Relaxed crystal structures

Mn2Sc2O7 (Fd-3m), relaxed in HSE06:
{"group": "Fd-3m", "origin": 2, "cell": {"a": 9.553}, "sites": [["Sc", "16c", 0, 0, 0], ["Mn", "16d", 0.5, 0.5, 0.5], ["O", "8a", 0.125, 0.125, 0.125], ["O", "48f", 0.4159, 0.125, 0.125]]}

Mn2Fe2O7 (Fd-3m), relaxed in r2SCAN:
{"group": "Fd-3m", "origin": 2, "cell": {"a": 9.428}, "sites": [["Fe", "16c", 0, 0, 0], ["Mn", "16d", 0.5, 0.5, 0.5], ["O", "8a", 0.125, 0.125, 0.125], ["O", "48f", 0.4134, 0.125, 0.125]]}

Mn2Os2O7 (I4122), relaxed in r2SCAN:
{"group": "I4_122", "cell": {"a": 7.079, "c": 9.971}, "sites": [["Mn", "8f", 0.9852, 0.25, 0.125], ["Os", "8f", 0.5012, 0.25, 0.125], ["O", "4a", 0, 0, 0], ["O", "8c", 0, 0, 0.2977], ["O", "8d", 0.3082, 0.3082, 0], ["O", "8e", 0.2881, 0.7119, 0]]}

Sc2V2O7 (Fd-3m), relaxed in r2SCAN:
{"group": "Fd-3m", "origin": 2, "cell": {"a": 9.688}, "sites": [["Sc", "16c", 0, 0, 0], ["V", "16d", 0.5, 0.5, 0.5], ["O", "8a", 0.125, 0.125, 0.125], ["O", "48f", 0.413, 0.125, 0.125]]}
